Relaxed structures from a DFT study of interstitial H in amorphous In-Ga-Zn oxide (In:Ga:Zn = 2:1:3)

They can include metastable forms and reference structures, such as a clean host or a free molecule. Learned potentials proposed many of the starting structures, and made any amorphous part.

A periodic cell (Ga12HIn24O90Zn36, charge -1), relaxed in HSE06:
163
Lattice="12.6884 0 0 0 12.6884 0 0 0 12.6884" pbc="T T T"
O 4.385 5.422 0.077
Zn 8.899 10.27 0.085
Ga 6.173 5.939 0.186
O 1.464 1.81 0.32
Ga 1.184 3.62 0.534
O 6.959 0.256 0.632
In 6.079 2.329 0.581
O 12.228 12.241 0.583
O 12.051 3.805 0.688
O 2.21 9.453 0.679
O 4.153 11.989 0.749
O 5.596 7.786 0.847
O 12.114 9.662 0.909
Zn 11.057 5.434 1.04
O 8.788 8.397 1.022
Zn 8.26 4.234 1.175
In 0.611 8.003 1.349
Zn 3.882 8.41 1.377
O 9.528 11.541 1.443
In 8.825 0.889 1.53
Ga 3.436 5.481 1.645
O 4.426 2.459 1.743
In 5.951 11.305 1.676
O 10.837 1.494 1.797
O 7.158 5.853 1.793
Ga 11.291 11.093 1.837
Zn 2.885 10.91 1.915
In 0.43 0.842 1.98
O 2.18 4.214 1.969
O 2.557 7.08 1.99
Zn 7.082 8.417 2.012
Zn 3.78 0.74 2.076
O 7.493 2.571 2.108
O 11.662 6.875 2.116
O 9.765 4.451 2.26
Zn 10.183 8.224 2.34
O 4.378 9.839 2.603
O 2.208 12.556 2.801
O 7.236 10.199 2.852
In 11.059 3.083 3.076
O 4.593 5.238 3.124
O 10.61 9.913 3.263
O 12.227 11.981 3.329
O 5.341 12.685 3.263
O 0.318 2.434 3.367
Ga 6.288 5.903 3.402
Zn 6.656 1.472 3.481
Zn 4.255 3.321 3.463
O 8.311 0.418 3.617
O 0.583 8.333 3.608
Zn 1.399 4.027 3.731
In 8.858 11.057 3.837
Zn 9.222 5.351 3.865
Zn 2.232 7.258 4.031
O 6.528 7.684 3.964
O 9.71 7.246 4.067
Zn 4.977 8.927 4.24
In 11.88 6.761 4.353
In 12.543 10.117 4.399
O 11.052 4.76 4.482
O 1.109 5.738 4.514
O 7.465 5.195 4.639
O 5.62 2.566 4.699
Zn 11.587 0.497 4.828
O 2.717 2.96 4.828
Zn 2.107 12.416 4.814
O 10.542 2.196 5.017
O 3.71 7.643 5.173
O 1.736 10.575 5.179
In 5.303 12.074 5.235
In 8.19 7.885 5.324
O 10.068 12.12 5.436
Zn 8.838 1.02 5.484
O 8.284 9.916 5.647
Zn 6.884 3.74 5.713
O 4.821 10.173 5.69
O 0.605 0.677 5.851
O 3.619 0.348 5.982
Ga 1.36 2.355 6.031
Ga 11.114 3.696 5.995
O 11.443 9.425 6.003
In 4.264 2.474 6.317
O 7.016 12.511 6.305
Zn 0.897 5.634 6.526
O 11.974 6.692 6.468
O 7.992 2.43 6.636
O 0.174 3.632 6.552
In 2.976 9.714 6.625
Zn 10.005 10.54 6.594
O 5.228 4.331 6.775
In 4.169 6.541 6.876
O 8.619 7.22 7.193
Zn 7.235 10.743 7.225
O 1.449 8.305 7.325
O 10.231 4.481 7.36
O 2.546 5.393 7.408
O 2.514 2.304 7.494
Ga 12.464 9.029 7.473
Zn 12.553 12.673 7.648
Zn 6.909 1.117 7.786
In 10.537 6.525 7.969
O 3.905 8.329 8.032
O 0.132 10.782 7.999
O 11.116 1.203 8.132
O 5.061 1.563 8.126
Zn 8.8 3.469 8.091
O 9.132 11.083 8.227
In 3.188 0.383 8.285
O 5.736 6.402 8.318
O 3.117 10.999 8.413
Ga 5.623 4.6 8.579
Zn 9.611 0.21 8.731
Zn 2.323 3.941 8.668
O 11.477 8.246 8.813
In 7.488 7.197 8.986
Ga 2.344 7.93 8.955
O 1.188 0.198 9.104
O 7.233 4.026 9.144
In 5.338 10.099 9.07
O 8.034 1.088 9.386
In 11.77 2.788 9.376
Ga 1.223 11.012 9.547
O 4.198 4.109 9.678
O 1.059 3.054 9.812
O 12.023 5.251 9.794
O 9.299 6.534 9.751
O 9.819 3.372 9.874
O 7.277 9.038 9.878
Zn 8.924 10.109 9.89
Zn 4.8 2.257 9.999
O 2.222 6.445 10.017
O 1.456 9.137 10.066
O 3.402 1.041 10.422
Zn 10.313 5.094 10.635
O 4.447 9.056 10.716
O 5.706 11.622 10.678
In 11.912 8.827 10.766
O 12.271 10.878 10.768
In 1.36 1.28 10.945
In 7.971 3.069 10.866
Ga 0.651 5.897 10.895
O 11.848 1.402 11.097
Zn 3.431 5.266 11.091
In 7.365 0.077 11.166
O 6.194 1.892 11.242
O 9.198 11.721 11.178
O 9.884 9.081 11.295
O 2.138 11.47 11.298
O 6.947 6.808 11.415
Zn 11.089 12.298 11.447
Zn 2.833 9.556 11.478
Zn 4.027 12.196 11.501
Zn 6.027 8.562 11.651
H 6.366 10.742 11.844
In 8.924 7.334 11.856
O 1.708 4.832 11.977
O 0.004 7.288 11.976
O 9.043 2.046 12.372
O 6.926 4.16 12.431
O 9.693 5.509 12.387
Zn 0.673 10.858 12.509
Zn 10.977 2.319 12.614
O 6.816 10.224 12.582
